Relaxed structures: Fm-3m LiCl(100) on F-43m AlAs(100)

5 cells of LiCl(100) on 4 of AlAs(100), with [031] along [01-1]; the film is strained by −0.3% and −0.3% in the plane and +0.4% along its normal. The learned potential PET-MAD placed the film on the substrate, for up to three pairs of terminations. DFT then relaxed up to 6 Å on each side of the interface, with the rest of the substrate held and the rest of the film rigid, and the same atoms of each slab alone.

The interface (28 Al, 28 As, 40 Cl and 40 Li atoms), relaxed in r2SCAN+rVV10:
136
Lattice="0 8.0146 0 -8.0146 0 0 0 0 51.84" pbc="T T F"
As -2.003 0.286 6.53
As -2.002 3.728 6.528
As -6.011 4.293 6.53
As -6.01 7.735 6.528
Al -6.008 2.007 6.706
Al -2.001 6.014 6.706
Al -4.006 4.005 8
Al 0 4.005 8
Al -8.013 8.013 8
Al -4.008 8.012 8
As -8 2 9.45
As -4.022 2.002 9.449
As -3.993 6.007 9.45
As -0.015 6.009 9.449
Al -6.011 2.004 10.862
Al -2.004 2.004 10.862
Al -6.011 6.011 10.862
Al -2.004 6.011 10.862
As -6.011 0 12.279
As -2.004 0 12.279
As -6.011 4.007 12.279
As -2.004 4.007 12.279
Al -4.007 0 13.696
Al 0 0 13.696
Al -4.007 4.007 13.696
Al 0 4.007 13.696
As -4.007 2.004 15.113
As 0 2.004 15.113
As -4.007 6.011 15.113
As 0 6.011 15.113
Al -6.011 2.004 16.529
Al -2.004 2.004 16.529
Al -6.011 6.011 16.529
Al -2.004 6.011 16.529
As -6.011 0 17.946
As -2.004 0 17.946
As -6.011 4.007 17.946
As -2.004 4.007 17.946
Al -0.006 0.018 19.365
Al -4.003 4.005 19.375
Al -0.008 3.998 19.358
Al -3.996 8.013 19.375
As -3.991 2.001 20.806
As -0.02 2.014 20.797
As -3.97 6.008 20.805
As -0.023 6.012 20.756
Al -6.034 6.018 22.145
Al -6.015 2.042 22.194
Al -2.004 2.005 22.265
Al -1.96 5.949 22.264
As -6.31 0.017 23.597
As -5.817 4.067 23.594
As -1.858 7.988 23.723
As -2.035 3.97 23.771
Al -4.115 7.662 24.235
Al -7.867 3.984 24.75
Li -4.03 4.122 25.27
Li -0.029 7.917 25.529
Cl -7.358 2.265 26.275
Cl -4.373 6.67 26.398
Cl -0.007 5.481 26.54
Li -2.248 5.919 27.236
Li -3.834 0.907 27.433
Cl -3.373 3.303 27.385
Li -1.206 2.475 27.532
Cl -1.634 0.201 27.58
Li -3.421 3.425 29.832
Cl -2.51 5.763 29.846
Li -1.611 0.121 29.931
Cl -4.202 0.928 29.853
Cl -0.873 2.643 29.919
Cl -5.75 4.183 29.945
Li -6.54 1.793 30.038
Li -0.026 5.04 30.002
Li -4.975 6.521 30.024
Cl -7.276 7.385 29.971
Cl -1.713 0.174 32.473
Li -4.117 0.975 32.473
Cl -6.522 1.777 32.473
Li -0.911 2.578 32.473
Cl -3.316 3.38 32.473
Li -5.72 4.181 32.473
Cl -0.11 4.982 32.473
Li -2.514 5.784 32.473
Cl -4.919 6.585 32.473
Li -7.323 7.387 32.473
Li -1.713 0.174 35.025
Cl -4.117 0.975 35.025
Li -6.522 1.777 35.025
Cl -0.911 2.578 35.025
Li -3.316 3.38 35.025
Cl -5.72 4.181 35.025
Li -0.11 4.982 35.025
Cl -2.514 5.784 35.025
Li -4.919 6.585 35.025
Cl -7.323 7.387 35.025
Cl -1.713 0.174 37.576
Li -4.117 0.975 37.576
Cl -6.522 1.777 37.576
Li -0.911 2.578 37.576
Cl -3.316 3.38 37.576
Li -5.72 4.181 37.576
Cl -0.11 4.982 37.576
Li -2.514 5.784 37.576
Cl -4.919 6.585 37.576
Li -7.323 7.387 37.576
Li -1.713 0.174 40.127
Cl -4.117 0.975 40.127
Li -6.522 1.777 40.127
Cl -0.911 2.578 40.127
Li -3.316 3.38 40.127
Cl -5.72 4.181 40.127
Li -0.11 4.982 40.127
Cl -2.514 5.784 40.127
Li -4.919 6.585 40.127
Cl -7.323 7.387 40.127
Cl -1.714 0.172 42.651
Li -4.107 0.98 42.717
Cl -6.522 1.774 42.651
Li -0.901 2.583 42.717
Cl -3.317 3.377 42.651
Li -5.71 4.186 42.717
Cl -0.111 4.98 42.651
Li -2.504 5.789 42.717
Cl -4.92 6.583 42.651
Li -7.313 7.392 42.717
Li -1.709 0.175 45.085
Li -6.518 1.778 45.085
Li -3.312 3.381 45.085
Li -0.106 4.984 45.085
Li -4.915 6.587 45.085
Cl -4.115 0.973 45.261
Cl -0.909 2.576 45.261
Cl -5.718 4.179 45.261
Cl -2.512 5.782 45.261
Cl -7.321 7.385 45.261

The strained slab of Fm-3m LiCl(100) alone (40 Cl and 40 Li atoms), relaxed in r2SCAN+rVV10:
80
Lattice="0 8.0146 0 -8.0146 0 0 0 0 32" pbc="T T F"
Cl -1.687 0.164 7.043
Cl -6.499 1.764 7.044
Cl -3.288 3.369 7.042
Cl -0.086 4.975 7.044
Cl -4.893 6.572 7.045
Li -4.091 0.978 7.226
Li -0.881 2.57 7.225
Li -5.691 4.195 7.228
Li -2.492 5.779 7.227
Li -7.301 7.386 7.228
Li -1.682 0.166 9.572
Cl -4.093 0.969 9.648
Li -6.495 1.775 9.57
Cl -0.886 2.57 9.647
Li -3.289 3.368 9.574
Cl -5.694 4.175 9.647
Li -0.084 4.98 9.569
Cl -2.49 5.776 9.649
Li -4.888 6.578 9.581
Cl -7.298 7.38 9.648
Cl -1.688 0.168 12.17
Li -4.092 0.969 12.17
Cl -6.497 1.771 12.17
Li -0.886 2.572 12.17
Cl -3.291 3.374 12.17
Li -5.695 4.175 12.17
Cl -0.085 4.976 12.17
Li -2.489 5.778 12.17
Cl -4.894 6.579 12.17
Li -7.298 7.381 12.17
Li -1.688 0.168 14.721
Cl -4.092 0.969 14.721
Li -6.497 1.771 14.721
Cl -0.886 2.572 14.721
Li -3.291 3.374 14.721
Cl -5.695 4.175 14.721
Li -0.085 4.976 14.721
Cl -2.489 5.778 14.721
Li -4.894 6.579 14.721
Cl -7.298 7.381 14.721
Cl -1.688 0.168 17.273
Li -4.092 0.969 17.273
Cl -6.497 1.771 17.273
Li -0.886 2.572 17.273
Cl -3.291 3.374 17.273
Li -5.695 4.175 17.273
Cl -0.085 4.976 17.273
Li -2.489 5.778 17.273
Cl -4.894 6.579 17.273
Li -7.298 7.381 17.273
Li -1.688 0.168 19.824
Cl -4.092 0.969 19.824
Li -6.497 1.771 19.824
Cl -0.886 2.572 19.824
Li -3.291 3.374 19.824
Cl -5.695 4.175 19.824
Li -0.085 4.976 19.824
Cl -2.489 5.778 19.824
Li -4.894 6.579 19.824
Cl -7.298 7.381 19.824
Cl -1.689 0.166 22.348
Cl -6.497 1.768 22.348
Cl -3.292 3.371 22.348
Cl -0.086 4.974 22.348
Cl -4.895 6.577 22.348
Li -4.082 0.974 22.413
Li -0.877 2.577 22.413
Li -5.685 4.18 22.413
Li -2.479 5.783 22.413
Li -7.288 7.386 22.413
Li -1.684 0.169 24.781
Li -6.493 1.772 24.781
Li -3.287 3.375 24.781
Li -0.081 4.978 24.781
Li -4.89 6.581 24.781
Cl -4.09 0.967 24.958
Cl -0.884 2.57 24.958
Cl -5.693 4.173 24.958
Cl -2.487 5.776 24.958
Cl -7.296 7.379 24.958

The interface (28 Al, 28 As, 40 Cl and 40 Li atoms), relaxed in r2SCAN+rVV10:
136
Lattice="0 8.0146 0 -8.0146 0 0 0 0 56" pbc="T T F"
As -2.001 3.984 7.251
As -6.008 7.992 7.251
Al -4.533 0.002 9.048
Al -3.483 4.006 9.044
Al -0.526 4.009 9.048
Al -7.49 8.014 9.044
As -8.011 2.005 10.36
As -4.007 2.004 10.363
As -4.003 6.012 10.36
As 0 6.012 10.363
Al -6.011 2.027 11.791
Al -2.003 1.98 11.789
Al -6.01 5.987 11.789
Al -2.004 6.035 11.791
As -6.011 0 13.2
As -2.004 0 13.2
As -6.011 4.007 13.2
As -2.004 4.007 13.2
Al -4.007 0 14.617
Al 0 0 14.617
Al -4.007 4.007 14.617
Al 0 4.007 14.617
As -4.007 2.004 16.034
As 0 2.004 16.034
As -4.007 6.011 16.034
As 0 6.011 16.034
Al -6.011 2.004 17.451
Al -2.004 2.004 17.451
Al -6.011 6.011 17.451
Al -2.004 6.011 17.451
As -6.011 0 18.868
As -2.004 0 18.868
As -6.011 4.007 18.868
As -2.004 4.007 18.868
Al -4.007 0 20.284
Al 0 0 20.284
Al -4.007 4.007 20.284
Al 0 4.007 20.284
As -8.012 2.005 21.716
As -4.012 2.004 21.694
As -8.007 6.011 21.694
As -4.009 6.01 21.713
Al -5.989 2.006 23.135
Al -2.027 2.006 23.119
Al -6.029 6.01 23.134
Al -1.979 6.009 23.115
As -2.011 8.013 24.55
As -6.014 0.001 24.578
As -5.999 4.01 24.585
As -1.999 4.01 24.557
Al -0.018 0.532 25.884
Al -0.002 3.465 25.889
Al -3.985 4.547 25.906
Al -4.002 7.486 25.895
As -0.093 1.996 27.665
As -3.915 6.022 27.679
Cl -4.314 0.465 30.779
Cl -5.929 3.669 30.798
Cl -7.545 6.879 30.762
Li -6.723 1.267 30.933
Cl -1.133 2.068 30.902
Cl -2.709 5.25 30.869
Li -5.138 6.072 30.914
Li -3.529 2.865 31.004
Li -0.309 4.47 30.997
Li -1.923 7.667 30.978
Li -4.328 0.455 33.355
Cl -6.722 1.257 33.404
Li -1.115 2.062 33.393
Cl -3.535 2.861 33.434
Li -5.928 3.669 33.356
Cl -0.307 4.476 33.429
Li -2.727 5.269 33.379
Cl -5.134 6.077 33.396
Li -7.528 6.879 33.35
Cl -1.921 7.67 33.423
Cl -4.326 0.461 35.954
Li -6.73 1.263 35.954
Cl -1.12 2.064 35.954
Li -3.524 2.866 35.954
Cl -5.929 3.667 35.954
Li -0.319 4.468 35.954
Cl -2.723 5.27 35.954
Li -5.127 6.071 35.954
Cl -7.532 6.873 35.954
Li -1.921 7.674 35.954
Li -4.326 0.461 38.506
Cl -6.73 1.263 38.506
Li -1.12 2.064 38.506
Cl -3.524 2.866 38.506
Li -5.929 3.667 38.506
Cl -0.319 4.468 38.506
Li -2.723 5.27 38.506
Cl -5.127 6.071 38.506
Li -7.532 6.873 38.506
Cl -1.921 7.674 38.506
Cl -4.326 0.461 41.057
Li -6.73 1.263 41.057
Cl -1.12 2.064 41.057
Li -3.524 2.866 41.057
Cl -5.929 3.667 41.057
Li -0.319 4.468 41.057
Cl -2.723 5.27 41.057
Li -5.127 6.071 41.057
Cl -7.532 6.873 41.057
Li -1.921 7.674 41.057
Li -4.326 0.461 43.609
Cl -6.73 1.263 43.609
Li -1.12 2.064 43.609
Cl -3.524 2.866 43.609
Li -5.929 3.667 43.609
Cl -0.319 4.468 43.609
Li -2.723 5.27 43.609
Cl -5.127 6.071 43.609
Li -7.532 6.873 43.609
Cl -1.921 7.674 43.609
Cl -4.327 0.459 46.132
Cl -1.121 2.062 46.132
Cl -5.93 3.665 46.132
Cl -2.724 5.268 46.132
Cl -7.532 6.871 46.132
Li -6.72 1.267 46.198
Li -3.514 2.87 46.198
Li -0.309 4.473 46.198
Li -5.117 6.076 46.198
Li -1.912 7.679 46.198
Li -4.322 0.463 48.566
Li -1.116 2.066 48.566
Li -5.925 3.669 48.566
Li -2.719 5.272 48.566
Li -7.528 6.875 48.566
Cl -6.728 1.261 48.743
Cl -3.522 2.864 48.743
Cl -0.317 4.467 48.743
Cl -5.125 6.07 48.743
Cl -1.919 7.673 48.743
